Relaxed structures from a DFT study of O at the Σ9 (221)[1-10] symmetric tilt grain boundary in bcc Mo

They can include metastable forms and reference structures, such as a clean host or a free molecule. Learned potentials proposed many of the starting structures, and made any amorphous part.

A periodic cell (Mo144O), relaxed in r2SCAN with the first 21 atoms held:
145
Lattice="6.6838 6.6838 0 -6.6838 6.6838 0 0 0 25.7116" pbc="T T T"
Mo -2.228 5.874 0.525
Mo 2.228 5.874 0.525
Mo 0 12.558 0.525
Mo 0 4.36 0.55
Mo -2.228 11.044 0.55
Mo 2.228 11.044 0.55
Mo -2.228 2.847 0.97
Mo 2.228 2.847 0.97
Mo 0 9.531 0.97
Mo 0 1.44 1.784
Mo -2.228 8.124 1.784
Mo 2.228 8.124 1.784
Mo -2.228 5.255 23.908
Mo 2.228 5.255 23.908
Mo 0 11.939 23.908
Mo -4.456 6.87 24.622
Mo 0 6.87 24.622
Mo 4.456 6.87 24.622
Mo 0 1.664 24.924
Mo -2.228 8.348 24.924
Mo 2.228 8.348 24.924
Mo -4.458 6.62 2.278
Mo -0.002 6.621 2.274
Mo 4.454 6.621 2.276
Mo -2.232 5.058 2.838
Mo 2.225 5.06 2.838
Mo -0.006 11.744 2.838
Mo -0.004 3.612 3.244
Mo -2.231 10.295 3.244
Mo 2.225 10.295 3.246
Mo -4.461 8.818 3.801
Mo -0.002 8.819 3.802
Mo 4.452 8.819 3.798
Mo -0.005 0.668 4.362
Mo -2.233 7.353 4.362
Mo 2.22 7.353 4.361
Mo -4.462 5.85 4.869
Mo -0.005 5.851 4.871
Mo 4.449 5.853 4.872
Mo -2.235 4.365 5.385
Mo 2.219 4.361 5.382
Mo -0.005 11.043 5.383
Mo -0.01 2.882 5.914
Mo -2.236 9.565 5.911
Mo 2.224 9.565 5.914
Mo -4.462 8.085 6.436
Mo -0.01 8.084 6.437
Mo 4.446 8.086 6.432
Mo -2.237 6.595 6.963
Mo 2.217 6.598 6.965
Mo -0.006 13.282 6.962
Mo -4.47 5.112 7.49
Mo -0.003 5.111 7.492
Mo 4.448 5.115 7.488
Mo -2.238 3.63 8.012
Mo 2.22 3.626 8.007
Mo -0.013 10.31 8.002
Mo -0.017 2.149 8.529
Mo -2.237 8.837 8.537
Mo 2.217 8.832 8.53
Mo -4.458 7.344 9.061
Mo -0.024 7.343 9.068
Mo 4.443 7.343 9.054
Mo -2.236 5.846 9.573
Mo 2.212 5.861 9.577
Mo -0.013 12.544 9.57
Mo -0.013 4.382 10.146
Mo -2.242 11.078 10.108
Mo 2.21 11.065 10.135
Mo -2.242 2.903 10.648
Mo 2.201 2.899 10.638
Mo -0.008 9.587 10.659
Mo -0.002 1.478 11.051
Mo -2.247 8.152 11.083
Mo 2.2 8.166 11.06
Mo -4.471 6.552 11.696
Mo -0.023 6.568 11.726
Mo 4.433 6.604 11.696
Mo -2.252 5.068 12.067
Mo 2.217 5.082 12.085
Mo -0.016 11.782 12.065
Mo -2.305 10.382 12.838
Mo -0.03 0.754 13.39
Mo -2.243 2.315 13.397
Mo 2.185 2.27 13.371
Mo -2.249 7.376 13.408
Mo 2.212 7.462 13.387
Mo -0.003 8.954 13.36
Mo -0.005 3.803 13.788
Mo 2.232 10.491 13.816
Mo -2.222 5.164 14.669
Mo 2.225 5.175 14.67
Mo -0.05 11.866 14.68
O -1.382 10.171 14.847
Mo -4.478 6.708 15.105
Mo 0.02 6.693 15.13
Mo 4.433 6.764 15.116
Mo -0.017 1.578 15.709
Mo -2.244 8.315 15.676
Mo 2.241 8.266 15.721
Mo -2.225 3.04 16.126
Mo 2.174 3.028 16.119
Mo 0.117 9.67 16.234
Mo 4.435 4.525 16.625
Mo -4.452 4.527 16.664
Mo -0.004 4.516 16.668
Mo -2.226 6.016 17.216
Mo 2.239 5.982 17.228
Mo 0.012 12.676 17.233
Mo -4.449 7.497 17.729
Mo 0.001 7.484 17.746
Mo 4.463 7.489 17.75
Mo -0.001 2.304 18.258
Mo -2.223 8.99 18.259
Mo 2.266 8.979 18.286
Mo -2.22 3.792 18.784
Mo 2.236 3.788 18.777
Mo 0.008 10.475 18.783
Mo -4.444 5.279 19.302
Mo 0.005 5.277 19.304
Mo 4.461 5.274 19.294
Mo 0.01 0.088 19.84
Mo -2.225 6.772 19.84
Mo 2.232 6.766 19.842
Mo -4.451 8.258 20.357
Mo 0.009 8.256 20.364
Mo 4.47 8.25 20.371
Mo 0.007 3.073 20.872
Mo -2.224 9.752 20.874
Mo 2.232 9.755 20.878
Mo -2.223 4.547 21.395
Mo 2.236 4.548 21.394
Mo 0.004 11.233 21.398
Mo 4.46 6.048 21.942
Mo -4.451 6.053 21.94
Mo 0.002 6.051 21.941
Mo 0.005 0.847 22.45
Mo -2.226 7.533 22.448
Mo 2.234 7.53 22.451
Mo -2.226 2.333 23.016
Mo 2.23 2.334 23.013
Mo 0.002 9.014 23.017
Mo 0.002 3.819 23.497
Mo -2.225 10.503 23.5
Mo 2.23 10.503 23.5

A periodic cell (Mo144O), relaxed in r2SCAN with the first 21 atoms held:
145
Lattice="6.6838 6.6838 0 -6.6838 6.6838 0 0 0 25.7116" pbc="T T T"
Mo -2.228 5.874 0.525
Mo 2.228 5.874 0.525
Mo 0 12.558 0.525
Mo 0 4.36 0.55
Mo -2.228 11.044 0.55
Mo 2.228 11.044 0.55
Mo -2.228 2.847 0.97
Mo 2.228 2.847 0.97
Mo 0 9.531 0.97
Mo 0 1.44 1.784
Mo -2.228 8.124 1.784
Mo 2.228 8.124 1.784
Mo -2.228 5.255 23.908
Mo 2.228 5.255 23.908
Mo 0 11.939 23.908
Mo -4.456 6.87 24.622
Mo 0 6.87 24.622
Mo 4.456 6.87 24.622
Mo 0 1.664 24.924
Mo -2.228 8.348 24.924
Mo 2.228 8.348 24.924
Mo -4.457 6.61 2.274
Mo -0.002 6.611 2.273
Mo 4.455 6.611 2.273
Mo -2.23 5.046 2.836
Mo 2.226 5.046 2.837
Mo -0.003 11.73 2.836
Mo -0.004 3.598 3.245
Mo -2.231 10.282 3.245
Mo 2.226 10.283 3.247
Mo -4.458 8.8 3.799
Mo 0 8.802 3.802
Mo 4.454 8.802 3.799
Mo -0.005 0.645 4.361
Mo -2.231 7.332 4.362
Mo 2.223 7.33 4.361
Mo -4.459 5.828 4.869
Mo -0.004 5.83 4.87
Mo 4.452 5.827 4.87
Mo -2.232 4.338 5.385
Mo 2.221 4.337 5.379
Mo -0.006 11.018 5.384
Mo -0.006 2.854 5.91
Mo -2.23 9.535 5.913
Mo 2.225 9.539 5.916
Mo 4.446 8.05 6.426
Mo -4.461 8.052 6.432
Mo -0.003 8.054 6.439
Mo -2.229 6.562 6.967
Mo 2.222 6.564 6.965
Mo -0.003 13.243 6.965
Mo -4.461 5.08 7.491
Mo -0.004 5.08 7.495
Mo 4.454 5.076 7.496
Mo -2.232 3.592 8.009
Mo 2.226 3.588 8.001
Mo -0.005 10.271 8.012
Mo -0.032 2.101 8.502
Mo -2.228 8.792 8.528
Mo 2.233 8.796 8.524
Mo -4.453 7.287 9.059
Mo -0.006 7.303 9.077
Mo 4.453 7.295 9.058
Mo -2.227 5.831 9.591
Mo 2.225 5.822 9.576
Mo -0.012 12.496 9.587
Mo 0.008 4.358 10.148
Mo 2.234 11.026 10.148
Mo -2.203 11.037 10.164
Mo 2.125 2.803 10.526
Mo -2.226 2.874 10.63
Mo 0.049 9.538 10.634
Mo -0.004 1.434 11.041
Mo 2.236 8.108 11.047
Mo -2.205 8.123 11.071
Mo 4.481 6.593 11.747
Mo -4.465 6.487 11.754
Mo 0.022 6.502 11.761
O -3.112 10.006 11.961
Mo -2.216 5.027 12.079
Mo 2.308 5.052 12.062
Mo -0.003 11.707 12.073
Mo 0.02 0.808 13.383
Mo -2.214 2.328 13.42
Mo 2.225 2.332 13.431
Mo -2.204 7.421 13.399
Mo 2.237 7.502 13.384
Mo 0.028 9.005 13.409
Mo 2.24 10.524 13.839
Mo 0.015 3.833 13.851
Mo -2.171 10.51 13.917
Mo -2.215 5.229 14.667
Mo 2.228 5.262 14.664
Mo 0.015 11.923 14.653
Mo -4.442 6.769 15.127
Mo 4.472 6.754 15.139
Mo 0.011 6.756 15.151
Mo 0.009 1.632 15.701
Mo -2.214 8.322 15.695
Mo 2.237 8.316 15.709
Mo -2.221 3.072 16.123
Mo 2.233 3.079 16.115
Mo 0.014 9.763 16.13
Mo -4.447 4.56 16.677
Mo 0.009 4.561 16.676
Mo 4.464 4.569 16.68
Mo -2.226 6.031 17.238
Mo 2.234 6.035 17.238
Mo 0.013 12.718 17.231
Mo -4.446 7.536 17.74
Mo 0.005 7.537 17.744
Mo 4.464 7.537 17.741
Mo 0.006 2.342 18.256
Mo -2.224 9.03 18.255
Mo 2.236 9.027 18.257
Mo -2.221 3.828 18.787
Mo 2.232 3.828 18.789
Mo 0.005 10.512 18.785
Mo -4.453 5.309 19.307
Mo 0.005 5.309 19.306
Mo 4.46 5.312 19.305
Mo 0.005 0.12 19.839
Mo -2.223 6.803 19.841
Mo 2.232 6.803 19.842
Mo -4.451 8.285 20.362
Mo 0.005 8.286 20.362
Mo 4.461 8.284 20.363
Mo 0.003 3.095 20.878
Mo -2.224 9.779 20.877
Mo 2.232 9.78 20.877
Mo -2.225 4.57 21.396
Mo 2.231 4.57 21.395
Mo 0.003 11.254 21.396
Mo -4.454 6.071 21.941
Mo 0.002 6.07 21.942
Mo 4.459 6.071 21.941
Mo 0.002 0.863 22.451
Mo -2.226 7.548 22.451
Mo 2.229 7.547 22.452
Mo -2.227 2.344 23.018
Mo 2.229 2.344 23.016
Mo 0.001 9.028 23.016
Mo 0.001 3.828 23.499
Mo -2.227 10.512 23.5
Mo 2.229 10.511 23.499

A periodic cell (Mo144O), relaxed in r2SCAN with the first 21 atoms held:
145
Lattice="6.6838 6.6838 0 -6.6838 6.6838 0 0 0 25.7116" pbc="T T T"
Mo -2.228 5.874 0.525
Mo 2.228 5.874 0.525
Mo 0 12.558 0.525
Mo 0 4.36 0.55
Mo -2.228 11.044 0.55
Mo 2.228 11.044 0.55
Mo -2.228 2.847 0.97
Mo 2.228 2.847 0.97
Mo 0 9.531 0.97
Mo 0 1.44 1.784
Mo -2.228 8.124 1.784
Mo 2.228 8.124 1.784
Mo -2.228 5.255 23.908
Mo 2.228 5.255 23.908
Mo 0 11.939 23.908
Mo -4.456 6.87 24.622
Mo 0 6.87 24.622
Mo 4.456 6.87 24.622
Mo 0 1.664 24.924
Mo -2.228 8.348 24.924
Mo 2.228 8.348 24.924
Mo -4.454 6.611 2.269
Mo -0.001 6.611 2.268
Mo 4.457 6.609 2.27
Mo -2.228 5.045 2.832
Mo 2.226 5.047 2.832
Mo 0.001 11.73 2.831
Mo 0 3.599 3.242
Mo -2.227 10.283 3.242
Mo 2.228 10.283 3.242
Mo -4.455 8.803 3.795
Mo 0 8.802 3.794
Mo 4.456 8.801 3.797
Mo 0.002 0.647 4.352
Mo -2.228 7.332 4.357
Mo 2.226 7.33 4.353
Mo -4.454 5.83 4.864
Mo -0.002 5.83 4.865
Mo 4.456 5.829 4.86
Mo -2.228 4.34 5.375
Mo 2.227 4.336 5.377
Mo 0.001 11.021 5.377
Mo 0 2.854 5.905
Mo -2.227 9.536 5.904
Mo 2.228 9.538 5.906
Mo -4.456 8.053 6.424
Mo -0.001 8.054 6.425
Mo 4.456 8.057 6.412
Mo -2.227 6.565 6.963
Mo 2.226 6.563 6.953
Mo 0.004 13.247 6.953
Mo -4.448 5.081 7.481
Mo -0.005 5.082 7.482
Mo 4.457 5.077 7.474
Mo -2.227 3.591 7.997
Mo 2.226 3.586 7.993
Mo 0.003 10.271 7.993
Mo 0.006 2.115 8.511
Mo -2.228 8.788 8.515
Mo 2.224 8.799 8.511
Mo 4.457 7.308 9.023
Mo -4.457 7.3 9.06
Mo 0.002 7.3 9.06
Mo -2.228 5.83 9.577
Mo 2.207 5.815 9.554
Mo 0.023 12.498 9.554
Mo -0.001 4.354 10.134
Mo -2.228 11.004 10.082
Mo 2.231 11.038 10.135
Mo -2.228 2.869 10.603
Mo 2.233 2.857 10.628
Mo -0.004 9.54 10.627
Mo 0.033 1.449 11.025
Mo -2.227 8.111 11.04
Mo 2.199 8.132 11.024
Mo 4.458 6.483 11.524
Mo -4.479 6.505 11.766
Mo 0.026 6.505 11.764
Mo 2.235 5.005 12.068
Mo -2.226 5.061 12.054
Mo -0.004 11.687 12.068
Mo -0.109 0.749 13.381
Mo 2.188 2.283 13.397
Mo -2.228 2.58 13.391
O 4.456 7.257 13.363
Mo 2.338 7.434 13.381
Mo -2.227 7.516 13.38
Mo 0.04 8.968 13.398
Mo -2.228 10.512 13.833
Mo 0.016 3.851 13.863
Mo 2.209 10.535 13.861
Mo 2.207 5.182 14.672
Mo -2.23 5.309 14.681
Mo 0.018 11.866 14.673
Mo -4.484 6.761 15.125
Mo 0.028 6.763 15.123
Mo 4.454 6.694 15.299
Mo 0.015 1.639 15.711
Mo -2.23 8.326 15.705
Mo 2.21 8.322 15.713
Mo -2.229 3.084 16.116
Mo 2.228 3.062 16.138
Mo -0.002 9.747 16.137
Mo 4.455 4.54 16.707
Mo -4.45 4.566 16.685
Mo -0.008 4.567 16.684
Mo -2.229 6.038 17.233
Mo 2.215 6.026 17.261
Mo 0.009 12.71 17.261
Mo -4.461 7.531 17.748
Mo 0.002 7.53 17.748
Mo 4.455 7.543 17.779
Mo 0 2.345 18.267
Mo -2.229 9.012 18.27
Mo 2.225 9.028 18.267
Mo -2.229 3.831 18.791
Mo 2.226 3.823 18.795
Mo 0 10.506 18.796
Mo -4.45 5.309 19.315
Mo -0.009 5.309 19.315
Mo 4.455 5.304 19.327
Mo -2.229 6.806 19.847
Mo 0.001 0.117 19.852
Mo 2.225 6.801 19.852
Mo -4.458 8.282 20.371
Mo 0.002 8.282 20.372
Mo 4.456 8.287 20.378
Mo -0.001 3.096 20.884
Mo -2.229 9.777 20.887
Mo 2.226 9.779 20.884
Mo -2.228 4.571 21.404
Mo 2.225 4.569 21.402
Mo 0.001 11.252 21.403
Mo -4.455 6.071 21.945
Mo -0.002 6.071 21.946
Mo 4.455 6.07 21.948
Mo -0.001 0.862 22.458
Mo -2.229 7.547 22.455
Mo 2.227 7.546 22.458
Mo -2.229 2.345 23.017
Mo 2.227 2.344 23.025
Mo 0 9.029 23.024
Mo -0.001 3.828 23.504
Mo -2.229 10.511 23.502
Mo 2.226 10.512 23.504

A periodic cell (Mo144O), relaxed in r2SCAN with the first 21 atoms held:
145
Lattice="6.6838 6.6838 0 -6.6838 6.6838 0 0 0 25.7116" pbc="T T T"
Mo -2.228 5.874 0.525
Mo 2.228 5.874 0.525
Mo 0 12.558 0.525
Mo 0 4.36 0.55
Mo -2.228 11.044 0.55
Mo 2.228 11.044 0.55
Mo -2.228 2.847 0.97
Mo 2.228 2.847 0.97
Mo 0 9.531 0.97
Mo 0 1.44 1.784
Mo -2.228 8.124 1.784
Mo 2.228 8.124 1.784
Mo -2.228 5.255 23.908
Mo 2.228 5.255 23.908
Mo 0 11.939 23.908
Mo -4.456 6.87 24.622
Mo 0 6.87 24.622
Mo 4.456 6.87 24.622
Mo 0 1.664 24.924
Mo -2.228 8.348 24.924
Mo 2.228 8.348 24.924
Mo -4.456 6.609 2.267
Mo 0.001 6.609 2.271
Mo 4.455 6.609 2.27
Mo -2.227 5.04 2.832
Mo 2.228 5.041 2.833
Mo -0.001 11.724 2.832
Mo 0 3.595 3.244
Mo -2.229 10.279 3.244
Mo 2.228 10.277 3.244
Mo -4.456 8.797 3.797
Mo -0.002 8.794 3.796
Mo 4.457 8.794 3.797
Mo 0 0.639 4.355
Mo -2.229 7.323 4.355
Mo 2.227 7.326 4.359
Mo -4.456 5.816 4.863
Mo 0.002 5.819 4.867
Mo 4.454 5.819 4.867
Mo -2.229 4.324 5.378
Mo 2.227 4.332 5.375
Mo -0.001 11.008 5.377
Mo 0.001 2.84 5.91
Mo -2.228 9.524 5.909
Mo 2.228 9.52 5.908
Mo -4.456 8.041 6.414
Mo 0 8.04 6.43
Mo 4.454 8.041 6.431
Mo -2.227 6.541 6.956
Mo 2.228 6.547 6.969
Mo -0.002 13.225 6.956
Mo -4.456 5.052 7.476
Mo 0.005 5.069 7.487
Mo 4.452 5.069 7.487
Mo -2.225 3.561 8.002
Mo 2.228 3.575 8.009
Mo -0.003 10.245 8.002
Mo 0.004 2.098 8.496
Mo -2.231 8.782 8.495
Mo 2.227 8.795 8.528
Mo -4.456 7.205 9.008
Mo -0.009 7.282 9.073
Mo 4.465 7.281 9.074
Mo -2.217 5.75 9.555
Mo 2.228 5.864 9.579
Mo -0.012 12.436 9.557
Mo 0.002 4.32 10.147
Mo -2.231 11.002 10.148
Mo 2.228 11.013 10.189
Mo -2.194 2.797 10.613
Mo 2.226 3.017 10.609
Mo -0.037 9.481 10.613
Mo 0.064 1.34 11.001
O -4.455 7.703 10.999
Mo -2.293 8.022 10.997
Mo 2.228 8.123 11.045
Mo -0.034 6.488 11.746
Mo 4.492 6.489 11.748
Mo -2.204 4.933 12.061
Mo 2.228 5.089 12.095
Mo -0.023 11.617 12.06
Mo -4.455 6.225 12.502
Mo -0.009 0.854 13.378
Mo -2.22 2.337 13.421
Mo -2.217 7.539 13.378
Mo 2.23 7.479 13.379
Mo -0.007 9.021 13.421
Mo 2.23 2.431 13.519
Mo 0.006 3.875 13.869
Mo 2.227 10.507 13.919
Mo -2.237 10.559 13.871
Mo -2.233 5.274 14.645
Mo 0.006 11.959 14.646
Mo 2.228 5.277 14.691
Mo -0.005 6.764 15.144
Mo 4.462 6.766 15.144
Mo -4.457 6.781 15.177
Mo -0.008 1.645 15.72
Mo -2.221 8.327 15.721
Mo 2.227 8.323 15.704
Mo -2.227 3.092 16.121
Mo 2.228 3.089 16.123
Mo -0.002 9.775 16.12
Mo -4.456 4.569 16.684
Mo -0.006 4.577 16.685
Mo 4.461 4.577 16.684
Mo -2.23 6.045 17.241
Mo 2.228 6.049 17.243
Mo -0.001 12.729 17.241
Mo -4.456 7.548 17.76
Mo -0.001 7.546 17.75
Mo 4.457 7.546 17.75
Mo 0 2.357 18.266
Mo -2.23 9.041 18.266
Mo 2.227 9.034 18.259
Mo -2.229 3.835 18.793
Mo 2.228 3.841 18.8
Mo 0.001 10.519 18.792
Mo -4.457 5.317 19.314
Mo -0.001 5.321 19.312
Mo 4.454 5.32 19.312
Mo -0.003 0.125 19.848
Mo -2.226 6.809 19.848
Mo 2.227 6.814 19.85
Mo -4.456 8.29 20.369
Mo 0.001 8.292 20.367
Mo 4.455 8.292 20.367
Mo -0.002 3.1 20.885
Mo -2.227 9.784 20.885
Mo 2.228 9.786 20.884
Mo -2.229 4.575 21.397
Mo 2.227 4.574 21.396
Mo -0.001 11.258 21.397
Mo -4.456 6.075 21.946
Mo 0 6.074 21.945
Mo 4.455 6.073 21.946
Mo -0.001 0.867 22.455
Mo -2.228 7.552 22.454
Mo 2.227 7.55 22.454
Mo -2.228 2.347 23.02
Mo 2.228 2.349 23.021
Mo 0 9.031 23.021
Mo -0.001 3.83 23.501
Mo -2.229 10.514 23.501
Mo 2.226 10.513 23.501

A periodic cell (Mo144O), relaxed in r2SCAN with the first 21 atoms held:
145
Lattice="6.6838 6.6838 0 -6.6838 6.6838 0 0 0 25.7116" pbc="T T T"
Mo -2.228 5.874 0.525
Mo 2.228 5.874 0.525
Mo 0 12.558 0.525
Mo 0 4.36 0.55
Mo -2.228 11.044 0.55
Mo 2.228 11.044 0.55
Mo -2.228 2.847 0.97
Mo 2.228 2.847 0.97
Mo 0 9.531 0.97
Mo 0 1.44 1.784
Mo -2.228 8.124 1.784
Mo 2.228 8.124 1.784
Mo -2.228 5.255 23.908
Mo 2.228 5.255 23.908
Mo 0 11.939 23.908
Mo -4.456 6.87 24.622
Mo 0 6.87 24.622
Mo 4.456 6.87 24.622
Mo 0 1.664 24.924
Mo -2.228 8.348 24.924
Mo 2.228 8.348 24.924
Mo -4.462 6.607 2.271
Mo -0.005 6.608 2.272
Mo 4.45 6.604 2.268
Mo -2.238 5.039 2.835
Mo 2.216 5.038 2.833
Mo -0.01 11.721 2.833
Mo -0.013 3.59 3.247
Mo -2.24 10.273 3.246
Mo 2.219 10.275 3.247
Mo -4.466 8.79 3.799
Mo -0.01 8.79 3.8
Mo 4.447 8.792 3.799
Mo -0.014 0.635 4.354
Mo -2.246 7.317 4.36
Mo 2.214 7.317 4.359
Mo -4.469 5.814 4.869
Mo -0.016 5.815 4.872
Mo 4.439 5.814 4.864
Mo -2.246 4.322 5.386
Mo 2.204 4.313 5.375
Mo -0.019 11.004 5.375
Mo -0.014 2.836 5.913
Mo -2.246 9.514 5.912
Mo 2.212 9.521 5.911
Mo -4.474 8.029 6.436
Mo -0.022 8.03 6.426
Mo 4.43 8.037 6.429
Mo -2.247 6.541 6.974
Mo 2.204 6.538 6.966
Mo -0.023 13.226 6.955
Mo 4.402 5.046 7.46
Mo -4.476 5.056 7.492
Mo -0.01 5.056 7.492
Mo -2.243 3.568 8.009
Mo 2.207 3.558 8.015
Mo -0.019 10.243 7.998
Mo -0.015 2.082 8.507
Mo -2.264 8.761 8.515
Mo 2.205 8.776 8.517
Mo -4.451 7.265 9.101
Mo -0.009 7.271 9.073
Mo 4.421 7.276 9.063
Mo -0.162 12.442 9.482
Mo -2.19 5.79 9.588
Mo 2.216 5.809 9.592
Mo 0.017 4.304 10.162
Mo -2.262 10.982 10.152
Mo 2.263 11.007 10.164
Mo -2.215 2.808 10.607
Mo -0.042 9.488 10.584
Mo 2.231 2.86 10.653
O -5.304 6.134 10.751
Mo -0.015 1.461 11.019
Mo -2.262 8.075 11.021
Mo 2.212 8.127 11.04
Mo 0.005 6.506 11.787
Mo 4.485 6.479 11.79
Mo -2.144 4.944 12.077
Mo 2.238 5.055 12.082
Mo 0.02 11.583 12.073
Mo -4.326 6.224 12.556
Mo 0.064 0.867 13.364
Mo -2.174 2.344 13.423
Mo 2.273 2.416 13.434
Mo 2.28 7.513 13.377
Mo -2.179 7.552 13.377
Mo 0.054 9.055 13.431
Mo 0.049 3.872 13.846
Mo -2.188 10.575 13.813
Mo 2.274 10.559 13.914
Mo 0.034 11.984 14.631
Mo -2.173 5.293 14.663
Mo 2.268 5.285 14.657
Mo 0.046 6.782 15.144
Mo 4.501 6.779 15.144
Mo -4.408 6.81 15.204
Mo 0.029 1.661 15.695
Mo 2.262 8.336 15.707
Mo -2.194 8.351 15.712
Mo -2.192 3.109 16.12
Mo 2.259 3.116 16.124
Mo 0.028 9.799 16.109
Mo -4.427 4.586 16.681
Mo 0.038 4.588 16.684
Mo 4.487 4.592 16.678
Mo -2.196 6.06 17.246
Mo 2.256 6.064 17.234
Mo 0.026 12.745 17.243
Mo 0.024 7.558 17.746
Mo 4.487 7.559 17.744
Mo -4.436 7.564 17.76
Mo 0.023 2.368 18.267
Mo 2.25 9.046 18.258
Mo -2.203 9.053 18.263
Mo -2.206 3.847 18.79
Mo 2.251 3.85 18.792
Mo 0.022 10.532 18.788
Mo -4.435 5.328 19.314
Mo 0.023 5.332 19.31
Mo 4.472 5.33 19.309
Mo 0.014 0.133 19.846
Mo -2.208 6.819 19.846
Mo 2.246 6.822 19.844
Mo -4.439 8.3 20.368
Mo 0.017 8.301 20.366
Mo 4.471 8.299 20.366
Mo 0.013 3.108 20.881
Mo -2.212 9.792 20.882
Mo 2.242 9.792 20.881
Mo -2.214 4.581 21.396
Mo 2.24 4.582 21.396
Mo 0.011 11.266 21.395
Mo -4.447 6.079 21.944
Mo 0.01 6.08 21.943
Mo 4.464 6.079 21.944
Mo 0.008 0.872 22.455
Mo -2.219 7.555 22.454
Mo 2.236 7.555 22.453
Mo -2.222 2.351 23.017
Mo 2.235 2.352 23.018
Mo 0.007 9.034 23.019
Mo 0.005 3.831 23.501
Mo -2.223 10.516 23.5
Mo 2.232 10.515 23.499

A periodic cell (Mo144O), relaxed in r2SCAN with the first 21 atoms held:
145
Lattice="6.6838 6.6838 0 -6.6838 6.6838 0 0 0 25.7116" pbc="T T T"
Mo -2.228 5.874 0.525
Mo 2.228 5.874 0.525
Mo 0 12.558 0.525
Mo 0 4.36 0.55
Mo -2.228 11.044 0.55
Mo 2.228 11.044 0.55
Mo -2.228 2.847 0.97
Mo 2.228 2.847 0.97
Mo 0 9.531 0.97
Mo 0 1.44 1.784
Mo -2.228 8.124 1.784
Mo 2.228 8.124 1.784
Mo -2.228 5.255 23.908
Mo 2.228 5.255 23.908
Mo 0 11.939 23.908
Mo -4.456 6.87 24.622
Mo 0 6.87 24.622
Mo 4.456 6.87 24.622
Mo 0 1.664 24.924
Mo -2.228 8.348 24.924
Mo 2.228 8.348 24.924
Mo -4.454 6.621 2.273
Mo 0.004 6.622 2.272
Mo 4.46 6.622 2.273
Mo -2.221 5.062 2.836
Mo 2.234 5.062 2.835
Mo 0.006 11.744 2.836
Mo 0.008 3.613 3.241
Mo -2.22 10.298 3.241
Mo 2.234 10.297 3.241
Mo -4.447 8.821 3.796
Mo 0.007 8.821 3.793
Mo 4.461 8.82 3.796
Mo 0.006 0.671 4.359
Mo -2.221 7.355 4.356
Mo 2.239 7.355 4.358
Mo -4.446 5.854 4.865
Mo 0.011 5.856 4.866
Mo 4.466 5.853 4.866
Mo -2.22 4.363 5.378
Mo 2.242 4.362 5.379
Mo 0.011 11.052 5.382
Mo 0.012 2.883 5.903
Mo -2.211 9.568 5.906
Mo 2.236 9.569 5.908
Mo -4.445 8.086 6.426
Mo 0.014 8.092 6.425
Mo 4.468 8.088 6.433
Mo -2.213 6.6 6.954
Mo 2.248 6.601 6.956
Mo 0.012 13.28 6.96
Mo -4.437 5.114 7.486
Mo 0.02 5.118 7.478
Mo 4.469 5.115 7.488
Mo -2.21 3.628 7.995
Mo 2.245 3.631 7.987
Mo 0.015 10.318 8.008
Mo 0.017 2.156 8.52
Mo -2.206 8.841 8.516
Mo 2.241 8.84 8.522
Mo -4.446 7.344 9.048
Mo 0.027 7.352 9.033
Mo 4.483 7.348 9.065
Mo -2.211 5.865 9.56
Mo 2.254 5.87 9.569
Mo 0.015 12.534 9.574
Mo 0.012 4.397 10.082
Mo -2.204 11.073 10.147
Mo 2.243 11.07 10.129
Mo -2.218 2.91 10.634
Mo 2.258 2.911 10.614
Mo 0.018 9.594 10.645
Mo -2.199 8.151 11.024
Mo 2.265 8.174 11.046
Mo 0.022 1.459 11.053
Mo -4.455 6.583 11.709
Mo 0.03 6.601 11.675
Mo 4.511 6.569 11.754
Mo -2.233 5.089 12.074
Mo 2.245 5.105 12.067
Mo 0.03 11.793 12.085
Mo -0.022 3.802 12.787
Mo -4.254 8.955 13.21
Mo -2.286 2.293 13.392
Mo -2.148 7.415 13.364
Mo 2.216 7.479 13.379
Mo 0.018 9.011 13.408
Mo 0.051 0.892 13.456
Mo -2.183 10.5 13.815
Mo 2.221 10.509 13.82
O 0.82 2.716 14.364
Mo -2.193 5.145 14.684
Mo 2.256 5.214 14.675
Mo -0.007 11.923 14.655
Mo -4.409 6.67 15.106
Mo 0.013 6.677 15.13
Mo 4.428 6.712 15.128
Mo -2.228 8.267 15.683
Mo 2.2 8.268 15.72
Mo -0.109 1.549 15.851
Mo 2.216 2.996 16.127
Mo -0.012 9.726 16.11
Mo -2.271 3.036 16.165
Mo -4.469 4.517 16.667
Mo -0.014 4.535 16.726
Mo 4.448 4.513 16.672
Mo -2.238 5.999 17.233
Mo 2.22 5.981 17.233
Mo -0.011 12.677 17.238
Mo -4.464 7.49 17.734
Mo -0.014 7.504 17.739
Mo 4.415 7.478 17.772
Mo -2.24 8.992 18.246
Mo -0.017 2.309 18.307
Mo 2.205 8.989 18.267
Mo -2.255 3.791 18.802
Mo 2.229 3.788 18.784
Mo -0.011 10.471 18.788
Mo -4.469 5.278 19.308
Mo -0.011 5.28 19.302
Mo 4.449 5.274 19.308
Mo -0.009 0.086 19.849
Mo -2.238 6.774 19.839
Mo 2.21 6.77 19.849
Mo -4.459 8.259 20.362
Mo -0.014 8.258 20.361
Mo 4.44 8.257 20.375
Mo -0.007 3.074 20.885
Mo -2.239 9.755 20.88
Mo 2.218 9.755 20.884
Mo -2.233 4.554 21.397
Mo 2.218 4.551 21.398
Mo -0.008 11.229 21.398
Mo -4.461 6.054 21.944
Mo -0.008 6.054 21.948
Mo 4.45 6.053 21.945
Mo -0.004 0.848 22.452
Mo -2.233 7.534 22.45
Mo 2.218 7.532 22.452
Mo -2.231 2.333 23.024
Mo 2.223 2.333 23.021
Mo -0.005 9.019 23.02
Mo -0.004 3.82 23.502
Mo -2.232 10.504 23.502
Mo 2.224 10.504 23.5
